Relaxed structures from a DFT study of a neutral Mg atom on Ga's site in H-covered GaN(000-1)

They can include metastable forms and reference structures, such as a clean host or a free molecule. Learned potentials proposed many of the starting structures, and made any amorphous part.

A slab (Ga59H27MgN63, net moment 1 μB), relaxed in r2SCAN+rVV10 with the first 45 atoms held:
150
Lattice="11.0051 0 0 -5.5026 9.5307 0 0 0 27.5" pbc="T T F"
H 3.243 0.852 6
H 8.646 2.382 6
H -0.883 3.12 6
H -2.26 4.028 6
H 3.143 5.559 6
H 4.619 6.297 6
H 3.243 7.205 6
H -2.359 8.736 6
H -0.883 9.474 6
N 3.668 0 6.337
N -1.834 3.177 6.337
N 3.668 6.354 6.337
H 9.171 0 6.707
H 0.917 1.588 6.707
H 6.42 1.588 6.707
H 3.668 3.177 6.707
H 0.917 4.765 6.707
H 6.42 4.765 6.707
H -1.834 6.354 6.707
H -4.585 7.942 6.707
H 0.917 7.942 6.707
Ga 3.668 0 8.277
Ga 9.171 0 8.277
Ga 0.917 1.588 8.277
Ga 6.42 1.588 8.277
Ga -1.834 3.177 8.277
Ga 3.668 3.177 8.277
Ga 0.917 4.765 8.277
Ga 6.42 4.765 8.277
Ga -1.834 6.354 8.277
Ga 3.668 6.354 8.277
Ga -4.585 7.942 8.277
Ga 0.917 7.942 8.277
N 1.834 0 8.915
N 7.337 0 8.915
N -0.917 1.588 8.915
N 4.586 1.588 8.915
N 1.834 3.177 8.915
N 7.337 3.177 8.915
N -0.917 4.765 8.915
N 4.585 4.765 8.915
N -3.668 6.354 8.915
N 1.834 6.354 8.915
N -0.917 7.942 8.915
N 4.585 7.942 8.915
Ga -3.669 6.353 10.85
Ga 1.836 0.001 10.863
Ga 7.337 0 10.85
Ga -0.917 1.592 10.864
Ga 4.584 1.587 10.862
Ga 1.833 3.176 10.851
Ga 7.34 3.177 10.862
Ga -0.918 4.762 10.862
Ga 4.584 4.768 10.862
Ga 1.837 6.353 10.862
Ga -0.918 7.945 10.862
Ga 4.584 7.94 10.862
N 3.669 0 11.509
N 9.172 0 11.504
N 0.917 1.588 11.509
N 6.419 1.59 11.505
N -1.834 3.177 11.513
N 3.669 3.177 11.504
N 0.916 4.767 11.507
N 6.419 4.764 11.505
N -1.833 6.353 11.502
N 3.668 6.354 11.511
N -4.586 7.943 11.503
N 0.917 7.941 11.505
Ga 3.665 0.001 13.45
Ga 9.172 0.004 13.446
Ga 6.421 1.591 13.448
Ga 3.665 3.178 13.446
Ga 6.419 4.761 13.447
Ga -1.832 6.35 13.443
Ga -4.584 7.945 13.445
Ga 0.921 7.941 13.447
Ga 0.917 1.589 13.456
Ga 9.17 3.176 13.456
Ga 0.918 4.765 13.451
Ga 3.665 6.354 13.453
N 7.337 0.001 14.092
N 4.584 1.59 14.094
N 10.085 1.588 14.098
N 1.836 3.179 14.096
N 7.336 3.177 14.102
N -0.917 4.766 14.101
N 4.585 4.765 14.094
N -3.667 6.354 14.086
N 1.834 6.354 14.102
N -0.918 7.94 14.088
N 4.585 7.945 14.094
N -3.666 9.527 14.097
Ga 1.82 0.023 16.046
Ga 7.329 0.004 16.032
Ga -0.896 1.595 16.049
Ga 4.593 1.596 16.031
Ga 1.818 3.163 16.048
Ga -0.907 4.749 16.045
Ga 4.586 4.774 16.033
Ga 7.334 6.347 16.019
Ga -0.909 7.941 16.021
Ga 4.576 7.94 16.031
Ga 7.342 3.176 16.051
Ga 1.832 6.348 16.051
N 9.167 0.001 16.695
N 0.918 1.587 16.686
N 6.415 1.584 16.69
N -1.829 3.175 16.703
N 3.669 3.18 16.695
N 0.916 4.76 16.703
N 6.416 4.775 16.679
N -1.835 6.355 16.685
N 3.674 6.356 16.69
N 6.416 7.934 16.676
N 0.911 7.95 16.679
N -1.825 9.53 16.676
Ga 9.155 0.024 18.616
Ga 6.459 1.665 18.645
Ga 3.655 3.202 18.616
Ga 6.447 4.696 18.629
Ga -1.828 6.343 18.599
Ga 3.583 6.358 18.645
Ga 0.964 7.884 18.629
Ga 6.419 7.923 18.601
Ga -1.817 9.522 18.601
Ga 9.073 3.171 18.667
Ga 0.971 4.847 18.667
Mg 0.879 1.654 18.754
N -3.632 9.467 19.124
N 7.306 0.001 19.223
N 4.583 1.592 19.227
N -0.916 4.764 19.231
N 4.6 4.793 19.222
N 7.34 6.337 19.229
N -0.904 7.931 19.228
N 4.583 7.946 19.227
N 9.96 1.593 19.334
N 7.309 3.192 19.296
N 1.894 3.29 19.335
N 1.835 6.386 19.296
H 4.583 1.604 20.247
H 4.593 4.771 20.242
H 7.345 6.317 20.247
H -0.89 7.917 20.247
H 4.574 7.952 20.247
H 1.826 9.527 20.242
H 9.791 1.592 20.339
H 1.98 3.436 20.339
H -0.924 4.778 20.251

A slab (Ga59H27MgN63, net moment 1 μB), relaxed in r2SCAN+rVV10 with the first 45 atoms held:
150
Lattice="11.0051 0 0 -5.5026 9.5307 0 0 0 27.5" pbc="T T F"
H 3.243 0.852 6
H 8.646 2.382 6
H -0.883 3.12 6
H -2.26 4.028 6
H 3.143 5.559 6
H 4.619 6.297 6
H 3.243 7.205 6
H -2.359 8.736 6
H -0.883 9.474 6
N 3.668 0 6.337
N -1.834 3.177 6.337
N 3.668 6.354 6.337
H 9.171 0 6.707
H 0.917 1.588 6.707
H 6.42 1.588 6.707
H 3.668 3.177 6.707
H 0.917 4.765 6.707
H 6.42 4.765 6.707
H -1.834 6.354 6.707
H -4.585 7.942 6.707
H 0.917 7.942 6.707
Ga 3.668 0 8.277
Ga 9.171 0 8.277
Ga 0.917 1.588 8.277
Ga 6.42 1.588 8.277
Ga -1.834 3.177 8.277
Ga 3.668 3.177 8.277
Ga 0.917 4.765 8.277
Ga 6.42 4.765 8.277
Ga -1.834 6.354 8.277
Ga 3.668 6.354 8.277
Ga -4.585 7.942 8.277
Ga 0.917 7.942 8.277
N 1.834 0 8.915
N 7.337 0 8.915
N -0.917 1.588 8.915
N 4.586 1.588 8.915
N 1.834 3.177 8.915
N 7.337 3.177 8.915
N -0.917 4.765 8.915
N 4.585 4.765 8.915
N -3.668 6.354 8.915
N 1.834 6.354 8.915
N -0.917 7.942 8.915
N 4.585 7.942 8.915
Ga 7.336 0.001 10.85
Ga 1.837 0 10.862
Ga -0.918 1.592 10.863
Ga 4.584 1.587 10.864
Ga 1.836 3.176 10.852
Ga 7.339 3.177 10.862
Ga -0.919 4.762 10.862
Ga 4.584 4.766 10.864
Ga 1.837 6.354 10.86
Ga 7.336 6.354 10.851
Ga -0.919 7.946 10.862
Ga 4.585 7.94 10.862
N 3.668 0 11.511
N 9.172 0 11.503
N 0.917 1.587 11.505
N 6.42 1.59 11.506
N -1.835 3.177 11.512
N 3.669 3.177 11.508
N 0.917 4.767 11.503
N 6.42 4.764 11.505
N -1.833 6.354 11.503
N 3.668 6.354 11.509
N -4.586 7.944 11.507
N 0.917 7.941 11.504
Ga 9.172 0.001 13.444
Ga 0.919 1.587 13.449
Ga 6.416 1.593 13.45
Ga 0.918 4.762 13.444
Ga 6.42 4.763 13.45
Ga -1.835 6.354 13.444
Ga 3.671 6.351 13.449
Ga -4.581 7.946 13.45
Ga 0.918 7.941 13.444
Ga 3.667 0.005 13.455
Ga 3.669 3.176 13.456
Ga 9.165 3.175 13.455
N 1.834 0.001 14.107
N 4.588 1.585 14.095
N 10.087 1.587 14.094
N 1.829 3.178 14.09
N 7.335 3.177 14.108
N -0.916 4.767 14.091
N 4.588 4.77 14.092
N -3.667 6.354 14.092
N 1.834 6.353 14.1
N -0.916 7.941 14.091
N 4.585 7.943 14.091
N 1.835 9.529 14.09
Ga 7.33 0.019 16.025
Ga -0.903 1.601 16.034
Ga 1.861 3.163 16.04
Ga 4.585 4.734 16.041
Ga -0.922 4.756 16.025
Ga 1.837 6.348 16.037
Ga 7.318 6.348 16.033
Ga 4.596 7.942 16.025
Ga -0.93 7.957 16.025
Ga 1.838 0.006 16.062
Ga 4.579 1.601 16.052
Ga 7.329 3.177 16.063
N 9.171 0 16.677
N 0.913 1.598 16.701
N 6.417 1.578 16.701
N -1.825 3.178 16.686
N 3.668 3.177 16.67
N 0.913 4.76 16.686
N 6.414 4.774 16.701
N -1.835 6.354 16.677
N 3.675 6.355 16.686
N 0.914 7.947 16.675
N 6.415 7.935 16.686
N -1.824 9.528 16.7
Ga 9.178 0.009 18.588
Ga 9.081 3.166 18.639
Ga 0.898 4.717 18.618
Ga 3.72 6.346 18.618
Ga -1.845 6.352 18.588
Ga -4.531 8.015 18.638
Ga 0.903 7.966 18.598
Ga 3.601 0.018 18.667
Ga 0.954 1.529 18.668
Ga 6.438 1.656 18.668
Mg 3.675 3.165 18.721
Ga 6.452 4.704 18.668
N 1.837 6.349 19.039
N 10.071 1.586 19.225
N -0.942 4.769 19.227
N -3.658 6.367 19.225
N -0.915 7.919 19.231
N 4.595 7.966 19.227
N 1.854 9.517 19.232
N 4.645 1.485 19.311
N 1.73 3.17 19.319
N 7.338 3.175 19.294
N 4.643 4.853 19.319
N -3.668 9.529 19.292
H 10.056 1.573 20.244
H -0.964 4.764 20.246
H -3.639 6.373 20.245
H 4.61 7.981 20.246
H 7.362 0.003 20.251
H 4.672 1.439 20.328
H 1.646 3.16 20.334
H 4.694 4.919 20.334
H -0.932 7.922 20.25

A slab (Ga59H27MgN63, net moment 1 μB), relaxed in r2SCAN+rVV10 with the first 45 atoms held:
150
Lattice="11.0051 0 0 -5.5026 9.5307 0 0 0 27.5" pbc="T T F"
H 3.243 0.852 6
H 8.646 2.382 6
H -0.883 3.12 6
H -2.26 4.028 6
H 3.143 5.559 6
H 4.619 6.297 6
H 3.243 7.205 6
H -2.359 8.736 6
H -0.883 9.474 6
N 3.668 0 6.337
N -1.834 3.177 6.337
N 3.668 6.354 6.337
H 9.171 0 6.707
H 0.917 1.588 6.707
H 6.42 1.588 6.707
H 3.668 3.177 6.707
H 0.917 4.765 6.707
H 6.42 4.765 6.707
H -1.834 6.354 6.707
H -4.585 7.942 6.707
H 0.917 7.942 6.707
Ga 3.668 0 8.277
Ga 9.171 0 8.277
Ga 0.917 1.588 8.277
Ga 6.42 1.588 8.277
Ga -1.834 3.177 8.277
Ga 3.668 3.177 8.277
Ga 0.917 4.765 8.277
Ga 6.42 4.765 8.277
Ga -1.834 6.354 8.277
Ga 3.668 6.354 8.277
Ga -4.585 7.942 8.277
Ga 0.917 7.942 8.277
N 1.834 0 8.915
N 7.337 0 8.915
N -0.917 1.588 8.915
N 4.586 1.588 8.915
N 1.834 3.177 8.915
N 7.337 3.177 8.915
N -0.917 4.765 8.915
N 4.585 4.765 8.915
N -3.668 6.354 8.915
N 1.834 6.354 8.915
N -0.917 7.942 8.915
N 4.585 7.942 8.915
Ga 1.836 0 10.862
Ga 7.337 0.001 10.851
Ga -0.918 1.59 10.862
Ga 4.585 1.587 10.862
Ga 1.834 3.176 10.857
Ga 7.341 3.177 10.863
Ga -0.919 4.764 10.861
Ga 4.585 4.766 10.862
Ga -3.669 6.354 10.851
Ga 1.836 6.354 10.86
Ga -0.92 7.946 10.863
Ga 4.584 7.939 10.863
N 3.668 0.001 11.515
N 0.912 1.58 11.497
N 6.421 1.59 11.507
N -1.833 3.177 11.517
N 3.678 3.177 11.495
N 0.912 4.774 11.494
N 6.421 4.764 11.508
N -1.834 6.355 11.507
N 3.668 6.353 11.514
N 0.916 7.942 11.506
N 6.419 7.942 11.507
N 3.669 9.529 11.505
Ga 9.174 0.002 13.445
Ga 0.925 1.6 13.447
Ga 6.416 1.593 13.449
Ga 3.652 3.175 13.445
Ga 0.925 4.75 13.441
Ga 6.42 4.762 13.449
Ga -1.833 6.352 13.447
Ga -4.582 7.946 13.449
Ga 0.917 7.94 13.445
Ga 3.663 0.006 13.459
Ga -1.832 3.174 13.461
Ga 3.667 6.348 13.456
N 1.833 3.179 14.027
N 7.337 -0.001 14.09
N 4.587 1.589 14.104
N 10.086 1.584 14.103
N 7.337 3.176 14.109
N -0.916 4.769 14.105
N 4.589 4.763 14.101
N -3.667 6.353 14.096
N 1.832 6.355 14.103
N -0.918 7.942 14.099
N 4.585 7.942 14.098
N -3.671 9.528 14.109
Ga 7.333 0.01 16.02
Ga -0.899 1.587 16.046
Ga 4.595 1.59 16.048
Ga 4.604 4.741 16.039
Ga -0.919 4.769 16.044
Ga 1.823 6.352 16.039
Ga 7.323 6.352 16.032
Ga 4.597 7.942 16.03
Ga -0.931 7.955 16.031
Ga 1.817 0.004 16.059
Mg 1.838 3.16 16.051
Ga 7.341 3.174 16.055
N 3.672 0 16.706
N 0.87 1.519 16.743
N 6.433 1.573 16.701
N -1.824 3.176 16.705
N 3.757 3.174 16.737
N 0.875 4.838 16.74
N 6.433 4.774 16.703
N 3.675 6.349 16.685
N -1.848 6.364 16.698
N 6.413 7.919 16.703
N 0.91 7.962 16.681
N 3.653 9.517 16.694
Ga 9.173 0.001 18.599
Ga 6.449 1.656 18.645
Ga 3.687 3.161 18.613
Ga 9.083 3.156 18.65
Ga 0.897 4.736 18.633
Ga 6.467 4.688 18.647
Ga -1.844 6.344 18.603
Ga 3.684 6.343 18.603
Ga 0.908 7.947 18.597
Ga -4.532 8.004 18.647
Ga 3.577 0.003 18.653
Ga 0.944 1.483 18.651
N 1.832 6.344 19.102
N 7.333 6.344 19.246
N -0.918 7.933 19.243
N 4.586 7.936 19.242
N 1.832 9.521 19.245
N 4.591 1.567 19.265
N 10.077 1.58 19.263
N 1.835 3.156 19.254
N 7.331 3.166 19.312
N -0.936 4.753 19.267
N 4.592 4.766 19.265
N -3.666 9.51 19.344
H 7.343 0.004 20.264
H 4.589 1.571 20.284
H 10.048 1.563 20.282
H 1.847 3.133 20.273
H -0.977 4.752 20.285
H 4.605 4.77 20.284
H -3.652 6.348 20.265
H -0.931 7.932 20.262
H 4.595 7.954 20.261

A slab (Ga59H27MgN63, net moment 1 μB), relaxed in r2SCAN+rVV10 with the first 45 atoms held:
150
Lattice="11.0051 0 0 -5.5026 9.5307 0 0 0 27.5" pbc="T T F"
H 3.243 0.852 6
H 8.646 2.382 6
H -0.883 3.12 6
H -2.26 4.028 6
H 3.143 5.559 6
H 4.619 6.297 6
H 3.243 7.205 6
H -2.359 8.736 6
H -0.883 9.474 6
N 3.668 0 6.337
N -1.834 3.177 6.337
N 3.668 6.354 6.337
H 9.171 0 6.707
H 0.917 1.588 6.707
H 6.42 1.588 6.707
H 3.668 3.177 6.707
H 0.917 4.765 6.707
H 6.42 4.765 6.707
H -1.834 6.354 6.707
H -4.585 7.942 6.707
H 0.917 7.942 6.707
Ga 3.668 0 8.277
Ga 9.171 0 8.277
Ga 0.917 1.588 8.277
Ga 6.42 1.588 8.277
Ga -1.834 3.177 8.277
Ga 3.668 3.177 8.277
Ga 0.917 4.765 8.277
Ga 6.42 4.765 8.277
Ga -1.834 6.354 8.277
Ga 3.668 6.354 8.277
Ga -4.585 7.942 8.277
Ga 0.917 7.942 8.277
N 1.834 0 8.915
N 7.337 0 8.915
N -0.917 1.588 8.915
N 4.586 1.588 8.915
N 1.834 3.177 8.915
N 7.337 3.177 8.915
N -0.917 4.765 8.915
N 4.585 4.765 8.915
N -3.668 6.354 8.915
N 1.834 6.354 8.915
N -0.917 7.942 8.915
N 4.585 7.942 8.915
Ga 1.833 3.177 10.849
Ga 7.335 6.354 10.849
Ga 1.837 0 10.869
Ga 7.338 0 10.851
Ga -0.918 1.592 10.861
Ga 4.585 1.585 10.861
Ga 7.339 3.177 10.863
Ga -0.919 4.764 10.863
Ga 4.583 4.767 10.863
Ga 1.837 6.354 10.863
Ga -0.917 7.946 10.861
Ga 4.585 7.939 10.861
N 3.677 0 11.501
N 9.173 0 11.508
N 0.912 1.595 11.495
N 6.421 1.59 11.507
N -1.835 3.179 11.513
N 3.669 3.176 11.508
N 0.916 4.768 11.507
N 6.418 4.763 11.507
N -1.834 6.355 11.508
N 3.667 6.352 11.513
N 0.918 7.941 11.507
N 6.415 7.936 11.495
Ga 3.65 0 13.449
Ga 0.926 1.573 13.443
Ga 6.42 1.589 13.448
Ga 0.917 4.766 13.448
Ga 6.42 4.765 13.448
Ga 0.917 7.942 13.448
Ga -4.576 7.958 13.443
Ga 9.175 0 13.451
Ga -1.835 3.177 13.453
Ga 3.667 3.174 13.451
Ga -1.836 6.357 13.451
Ga 3.668 6.354 13.453
N 1.834 0 14.033
N 7.339 0 14.101
N -0.918 1.59 14.101
N 4.588 1.589 14.101
N 1.833 3.179 14.1
N 7.336 3.177 14.102
N -0.918 4.768 14.103
N 4.585 4.763 14.103
N 1.834 6.354 14.102
N 7.335 6.352 14.1
N -0.914 7.942 14.101
N 4.584 7.94 14.101
Ga 7.328 0 16.038
Ga -0.917 1.607 16.038
Ga 4.602 1.58 16.038
Ga 1.818 3.187 16.037
Ga 7.336 3.177 16.044
Ga -0.913 4.758 16.039
Ga 4.59 4.773 16.039
Ga 7.321 6.344 16.037
Ga 1.834 6.354 16.044
Ga 4.585 7.924 16.038
Ga -0.901 7.951 16.038
Mg 1.834 0 16.059
N 3.764 0 16.727
N 9.172 0 16.7
N 6.432 1.589 16.703
N 0.869 1.672 16.727
N -1.841 3.187 16.702
N 3.667 3.176 16.7
N 0.912 4.777 16.702
N 6.414 4.754 16.702
N 3.661 6.344 16.702
N -1.835 6.355 16.7
N 0.93 7.942 16.702
N 6.372 7.859 16.727
Ga 3.71 0 18.611
Ga 9.165 0 18.606
Ga 0.896 1.625 18.611
Ga 6.47 1.661 18.646
Ga 3.671 3.182 18.606
Ga 9.084 3.185 18.646
Ga 6.457 4.686 18.646
Ga 0.954 4.845 18.646
Ga -1.831 6.349 18.606
Ga 3.581 6.346 18.646
Ga 0.967 7.871 18.646
Ga 6.399 7.907 18.611
N 1.834 0 19.067
N 7.331 0 19.242
N -0.914 4.761 19.242
N 4.588 4.77 19.242
N 4.594 1.599 19.267
N 10.074 1.591 19.267
N 1.839 3.19 19.268
N 7.337 3.177 19.321
N 7.341 6.341 19.268
N 1.834 6.354 19.321
N -0.908 7.932 19.267
N 4.572 7.94 19.267
H 7.349 0 20.262
H 4.612 1.631 20.285
H 10.037 1.59 20.285
H 1.858 3.222 20.286
H -0.924 4.777 20.262
H 4.579 4.755 20.261
H 7.36 6.31 20.286
H -0.891 7.9 20.285
H 4.535 7.941 20.285

A slab (Ga59H27MgN63), relaxed in r2SCAN+rVV10 with the first 45 atoms held:
150
Lattice="11.0051 0 0 -5.5026 9.5307 0 0 0 27.5" pbc="T T F"
H 3.243 0.852 6
H 8.646 2.382 6
H -0.883 3.12 6
H -2.26 4.028 6
H 3.143 5.559 6
H 4.619 6.297 6
H 3.243 7.205 6
H -2.359 8.736 6
H -0.883 9.474 6
N 3.668 0 6.337
N -1.834 3.177 6.337
N 3.668 6.354 6.337
H 9.171 0 6.707
H 0.917 1.588 6.707
H 6.42 1.588 6.707
H 3.668 3.177 6.707
H 0.917 4.765 6.707
H 6.42 4.765 6.707
H -1.834 6.354 6.707
H -4.585 7.942 6.707
H 0.917 7.942 6.707
Ga 3.668 0 8.277
Ga 9.171 0 8.277
Ga 0.917 1.588 8.277
Ga 6.42 1.588 8.277
Ga -1.834 3.177 8.277
Ga 3.668 3.177 8.277
Ga 0.917 4.765 8.277
Ga 6.42 4.765 8.277
Ga -1.834 6.354 8.277
Ga 3.668 6.354 8.277
Ga -4.585 7.942 8.277
Ga 0.917 7.942 8.277
N 1.834 0 8.915
N 7.337 0 8.915
N -0.917 1.588 8.915
N 4.586 1.588 8.915
N 1.834 3.177 8.915
N 7.337 3.177 8.915
N -0.917 4.765 8.915
N 4.585 4.765 8.915
N -3.668 6.354 8.915
N 1.834 6.354 8.915
N -0.917 7.942 8.915
N 4.585 7.942 8.915
Ga 1.831 0.019 10.867
Ga 7.341 0.004 10.852
Ga -0.899 1.595 10.867
Ga 4.582 1.588 10.868
Ga 1.827 3.165 10.854
Ga 7.343 3.179 10.864
Ga -0.916 4.762 10.867
Ga 4.583 4.769 10.864
Ga -3.667 6.36 10.852
Ga 1.838 6.353 10.863
Ga -0.919 7.949 10.864
Ga 4.588 7.946 10.867
N 0.917 1.588 11.449
N 9.169 0 11.509
N 6.419 1.59 11.511
N 3.672 3.179 11.51
N 9.167 3.179 11.517
N 0.917 4.77 11.511
N 6.419 4.765 11.505
N -1.833 6.354 11.509
N 3.668 6.354 11.516
N -4.585 7.941 11.511
N 0.917 7.941 11.505
N -1.831 9.528 11.517
Ga 6.418 4.761 13.45
Ga 0.917 7.936 13.45
Ga 9.165 0.009 13.459
Mg 0.914 1.582 13.479
Ga 6.415 1.587 13.458
Ga 3.661 3.182 13.459
Ga 9.159 3.161 13.469
Ga 0.926 4.763 13.462
Ga -1.834 6.347 13.455
Ga 3.666 6.354 13.462
Ga -4.575 7.944 13.462
Ga -1.845 9.514 13.468
N 4.583 1.587 14.104
N 9.997 1.587 14.134
N 7.317 3.183 14.11
N 1.881 3.256 14.135
N -0.918 4.763 14.104
N 4.596 4.774 14.102
N 7.339 6.337 14.1
N 1.837 6.367 14.111
N -0.903 7.927 14.102
N 4.585 7.943 14.102
N -3.624 9.451 14.143
N 1.82 9.523 14.099
Ga 7.329 0 16.041
Ga 4.591 1.582 16.046
Ga 10.08 1.599 16.036
Ga 1.834 3.191 16.038
Ga -0.911 4.758 16.046
Ga 4.593 4.773 16.043
Ga 7.326 6.356 16.041
Ga 4.592 7.937 16.044
Ga -0.91 7.954 16.042
Ga 7.339 3.18 16.06
Ga 1.833 6.355 16.06
Ga -3.659 9.521 16.052
N 3.685 0.001 16.713
N 0.915 1.597 16.69
N 6.42 1.583 16.7
N -1.83 3.186 16.713
N 3.678 3.179 16.708
N 0.91 4.767 16.714
N 6.417 4.774 16.704
N -1.835 6.358 16.696
N 3.675 6.353 16.699
N 0.915 7.949 16.702
N 6.413 7.931 16.711
N 3.665 9.525 16.707
Ga 9.171 -0.001 18.618
Ga 0.953 1.526 18.641
Ga 3.671 3.177 18.62
Ga -1.834 6.355 18.611
Ga 3.598 0.002 18.662
Ga 6.458 1.655 18.655
Ga 9.095 3.18 18.663
Ga 6.458 4.702 18.658
Ga 0.952 4.831 18.664
Ga 3.595 6.354 18.655
Ga 0.955 7.88 18.656
Ga -4.549 8.006 18.66
N 7.333 0.001 19.243
N -0.914 1.591 19.239
N 4.59 1.587 19.248
N 1.832 3.176 19.24
N -0.917 4.767 19.248
N 4.588 4.77 19.244
N -3.669 6.354 19.244
N -0.915 7.943 19.244
N 4.586 7.939 19.247
N 1.833 0.004 19.289
N 7.335 3.178 19.3
N 1.836 6.356 19.295
H 7.348 0.003 20.262
H 4.587 1.605 20.268
H 10.091 1.574 20.259
H 1.847 3.165 20.26
H -0.931 4.788 20.268
H 4.579 4.759 20.263
H -3.646 6.351 20.263
H -0.921 7.921 20.263
H 4.574 7.951 20.266

A slab (Ga59H27MgN63, net moment 0.2 μB), relaxed in r2SCAN+rVV10 with the first 45 atoms held:
150
Lattice="11.0051 0 0 -5.5026 9.5307 0 0 0 27.5" pbc="T T F"
H 3.243 0.852 6
H 8.646 2.382 6
H -0.883 3.12 6
H -2.26 4.028 6
H 3.143 5.559 6
H 4.619 6.297 6
H 3.243 7.205 6
H -2.359 8.736 6
H -0.883 9.474 6
N 3.668 0 6.337
N -1.834 3.177 6.337
N 3.668 6.354 6.337
H 9.171 0 6.707
H 0.917 1.588 6.707
H 6.42 1.588 6.707
H 3.668 3.177 6.707
H 0.917 4.765 6.707
H 6.42 4.765 6.707
H -1.834 6.354 6.707
H -4.585 7.942 6.707
H 0.917 7.942 6.707
Ga 3.668 0 8.277
Ga 9.171 0 8.277
Ga 0.917 1.588 8.277
Ga 6.42 1.588 8.277
Ga -1.834 3.177 8.277
Ga 3.668 3.177 8.277
Ga 0.917 4.765 8.277
Ga 6.42 4.765 8.277
Ga -1.834 6.354 8.277
Ga 3.668 6.354 8.277
Ga -4.585 7.942 8.277
Ga 0.917 7.942 8.277
N 1.834 0 8.915
N 7.337 0 8.915
N -0.917 1.588 8.915
N 4.586 1.588 8.915
N 1.834 3.177 8.915
N 7.337 3.177 8.915
N -0.917 4.765 8.915
N 4.585 4.765 8.915
N -3.668 6.354 8.915
N 1.834 6.354 8.915
N -0.917 7.942 8.915
N 4.585 7.942 8.915
Ga 1.841 0.006 10.867
Ga 7.336 0.004 10.852
Ga -0.914 1.595 10.864
Ga 4.579 1.604 10.867
Ga 1.854 3.181 10.855
Ga 7.338 3.179 10.867
Ga -0.914 4.764 10.864
Ga 4.578 4.756 10.867
Ga -3.669 6.355 10.852
Ga 1.84 6.353 10.867
Ga 4.586 7.939 10.864
Ga -0.917 7.95 10.864
N 3.671 3.178 11.446
N 9.173 0 11.503
N 0.915 1.587 11.511
N 6.423 1.587 11.512
N -1.834 3.177 11.516
N 0.913 4.768 11.511
N 6.423 4.766 11.51
N -1.833 6.354 11.503
N 3.669 6.357 11.516
N -4.585 7.944 11.51
N 0.917 7.941 11.51
N -1.833 9.528 11.517
Ga -1.836 6.351 13.447
Ga 3.667 9.527 13.447
Ga 0.912 1.595 13.462
Ga 6.412 1.574 13.463
Mg 3.666 3.171 13.476
Ga 9.163 3.173 13.463
Ga 0.908 4.751 13.463
Ga 6.414 4.769 13.461
Ga 3.675 6.35 13.466
Ga -4.584 7.945 13.457
Ga 0.918 7.933 13.458
Ga -1.825 9.529 13.467
N 1.834 0 14.111
N 4.63 1.511 14.134
N 10.073 1.58 14.102
N 1.744 3.176 14.133
N 7.334 3.174 14.111
N -0.936 4.771 14.102
N 4.631 4.842 14.134
N -3.656 6.364 14.1
N 1.833 6.35 14.111
N -0.916 7.924 14.102
N 4.589 7.957 14.101
N 1.849 9.516 14.1
Ga 7.329 0.002 16.041
Ga -0.909 1.596 16.042
Ga 4.6 1.569 16.036
Ga 1.812 3.178 16.035
Ga -0.911 4.759 16.042
Ga 4.599 4.786 16.038
Ga 7.328 6.353 16.04
Ga 4.591 7.935 16.041
Ga -0.914 7.952 16.042
Ga 1.837 0.003 16.061
Ga 7.336 3.177 16.062
Ga 1.835 6.353 16.061
N 9.172 0 16.698
N 0.911 1.589 16.713
N 6.426 1.582 16.713
N -1.824 3.177 16.7
N 3.669 3.178 16.685
N 0.91 4.767 16.713
N 6.426 4.773 16.712
N -1.834 6.355 16.698
N 3.673 6.362 16.711
N 6.417 7.936 16.699
N 0.913 7.951 16.699
N -1.829 9.525 16.713
Ga 9.172 0 18.612
Ga 3.669 3.176 18.597
Ga -1.834 6.354 18.612
Ga 3.594 -0.001 18.662
Ga 0.954 1.523 18.663
Ga 6.459 1.653 18.662
Ga 9.097 3.176 18.654
Ga 6.46 4.701 18.662
Ga 0.952 4.828 18.661
Ga 3.598 6.355 18.66
Ga 0.953 7.881 18.653
Ga -4.547 8.007 18.653
N -0.917 1.59 19.244
N 4.586 1.588 19.24
N 1.835 3.177 19.241
N -0.918 4.763 19.244
N 4.587 4.765 19.239
N -3.67 6.356 19.243
N -0.914 7.942 19.244
N 4.589 7.942 19.243
N 1.834 9.529 19.244
N 7.34 3.177 19.302
N 1.834 6.356 19.291
N -3.669 9.529 19.301
H 4.572 1.614 20.26
H 10.072 1.575 20.263
H 1.864 3.176 20.26
H 4.573 4.741 20.259
H -0.934 4.778 20.263
H -3.649 6.362 20.262
H -0.92 7.922 20.263
H 4.584 7.963 20.262
H 1.855 9.523 20.263
